Relaxed surfaces of Al2GeTe (P-3m1)

Miller indices refer to the conventional cell with roughly a = 4.1 Å, c = 14.8 Å. A slab's termination, or an adsorbate's site, needn't be the most stable one. Unless it was free, the lattice is the bulk crystal's, which may come from another functional.

A (0001) slab (4 Al, 2 Ge and 2 Te atoms), relaxed in RPBE with the first 4 atoms held:
8
Lattice="4.1691 0 0 -2.0846 3.6106 0 0 0 25.2116" pbc="T T F"
Al 0 0 10.927
Ge 2.085 1.204 10.927
Al 0 0 14.285
Ge 0 2.407 14.285
Te 0 2.407 7.087
Al 2.085 1.204 8.382
Al 0 2.407 16.83
Te 2.085 1.204 18.125

A (0001) slab with H added as an adsorbate (12 Al, 6 Ge, 1 H and 6 Te atoms), relaxed in RPBE with the first 18 atoms held:
25
Lattice="0 7.2212 0 -6.2537 3.6106 0 0 0 25.2116" pbc="T T F"
Te -4.169 2.407 5.837
Te 0 2.407 5.837
Te -2.085 6.018 5.837
Al -2.085 1.204 7.132
Al -4.169 4.814 7.132
Al 0 4.814 7.132
Al 0 0 9.677
Ge -2.085 1.204 9.677
Al -2.085 3.611 9.677
Ge -4.169 4.814 9.677
Ge 0 4.814 9.677
Al -4.169 7.221 9.677
Al 0 0 13.035
Ge -4.169 2.407 13.035
Ge 0 2.407 13.035
Al -2.085 3.611 13.035
Ge -2.085 6.018 13.035
Al -4.169 7.221 13.035
H -6.226 3.596 14.838
Al -4.702 9.925 15.515
Al -0.163 2.438 15.613
Al -2.203 6.125 15.614
Te -2.342 8.562 16.737
Te -0.211 4.86 16.928
Te -4.323 4.959 16.926

A (0001) slab with H added as an adsorbate (12 Al, 6 Ge, 1 H and 6 Te atoms), relaxed in RPBE with the first 18 atoms held:
25
Lattice="0 7.2212 0 -6.2537 3.6106 0 0 0 25.2116" pbc="T T F"
Te -4.169 2.407 5.837
Te 0 2.407 5.837
Te -2.085 6.018 5.837
Al -2.085 1.204 7.132
Al -4.169 4.814 7.132
Al 0 4.814 7.132
Al 0 0 9.677
Ge -2.085 1.204 9.677
Al -2.085 3.611 9.677
Ge -4.169 4.814 9.677
Ge 0 4.814 9.677
Al -4.169 7.221 9.677
Al 0 0 13.035
Ge -4.169 2.407 13.035
Ge 0 2.407 13.035
Al -2.085 3.611 13.035
Ge -2.085 6.018 13.035
Al -4.169 7.221 13.035
H -6.176 3.658 14.83
Al -0.027 2.163 15.581
Al -2.068 6.025 15.608
Al -4.386 9.719 15.583
Te -0.06 4.714 16.835
Te -2.197 8.417 16.839
Te -4.17 4.81 16.938

A (0001) slab with H added as an adsorbate (12 Al, 6 Ge, 1 H and 6 Te atoms), relaxed in RPBE with the first 18 atoms held:
25
Lattice="0 7.2212 0 -6.2537 3.6106 0 0 0 25.2116" pbc="T T F"
Te -4.169 2.407 5.837
Te 0 2.407 5.837
Te -2.085 6.018 5.837
Al -2.085 1.204 7.132
Al -4.169 4.814 7.132
Al 0 4.814 7.132
Al 0 0 9.677
Ge -2.085 1.204 9.677
Al -2.085 3.611 9.677
Ge -4.169 4.814 9.677
Ge 0 4.814 9.677
Al -4.169 7.221 9.677
Al 0 0 13.035
Ge -4.169 2.407 13.035
Ge 0 2.407 13.035
Al -2.085 3.611 13.035
Ge -2.085 6.018 13.035
Al -4.169 7.221 13.035
Al -0.241 2.534 15.522
Al -1.877 6.135 15.529
Al -4.182 9.354 15.521
Te -4.184 4.804 16.55
Te -0.011 4.806 17.01
Te -2.096 8.418 17.007
H -4.14 4.831 18.247

A (0001) slab with H added as an adsorbate (12 Al, 6 Ge, 1 H and 6 Te atoms), relaxed in RPBE with the first 18 atoms held:
25
Lattice="0 7.2212 0 -6.2537 3.6106 0 0 0 25.2116" pbc="T T F"
Te -4.169 2.407 5.837
Te 0 2.407 5.837
Te -2.085 6.018 5.837
Al -2.085 1.204 7.132
Al -4.169 4.814 7.132
Al 0 4.814 7.132
Al 0 0 9.677
Ge -2.085 1.204 9.677
Al -2.085 3.611 9.677
Ge -4.169 4.814 9.677
Ge 0 4.814 9.677
Al -4.169 7.221 9.677
Al 0 0 13.035
Ge -4.169 2.407 13.035
Ge 0 2.407 13.035
Al -2.085 3.611 13.035
Ge -2.085 6.018 13.035
Al -4.169 7.221 13.035
Al -0.013 1.928 15.491
Al -4.135 2.52 15.559
Al -2.144 6.13 15.559
H -0.018 3.664 16.178
Te -4.136 4.826 16.965
Te -2.142 8.44 16.963
Te -0.013 5.28 17.051

A (0001) slab (12 Al, 6 Ge and 6 Te atoms), relaxed in RPBE with the first 18 atoms held:
24
Lattice="0 7.2212 0 -6.2537 3.6106 0 0 0 25.2116" pbc="T T F"
Te -4.169 2.407 5.837
Te 0 2.407 5.837
Te -2.085 6.018 5.837
Al -2.085 1.204 7.132
Al -4.169 4.814 7.132
Al 0 4.814 7.132
Al 0 0 9.677
Ge -2.085 1.204 9.677
Al -2.085 3.611 9.677
Ge -4.169 4.814 9.677
Ge 0 4.814 9.677
Al -4.169 7.221 9.677
Al 0 0 13.035
Ge -4.169 2.407 13.035
Ge 0 2.407 13.035
Al -2.085 3.611 13.035
Ge -2.085 6.018 13.035
Al -4.169 7.221 13.035
Al 0 2.402 15.58
Al -2.085 6.013 15.58
Al -4.169 9.623 15.58
Te -4.17 4.809 16.875
Te 0 4.809 16.875
Te -2.084 8.42 16.875
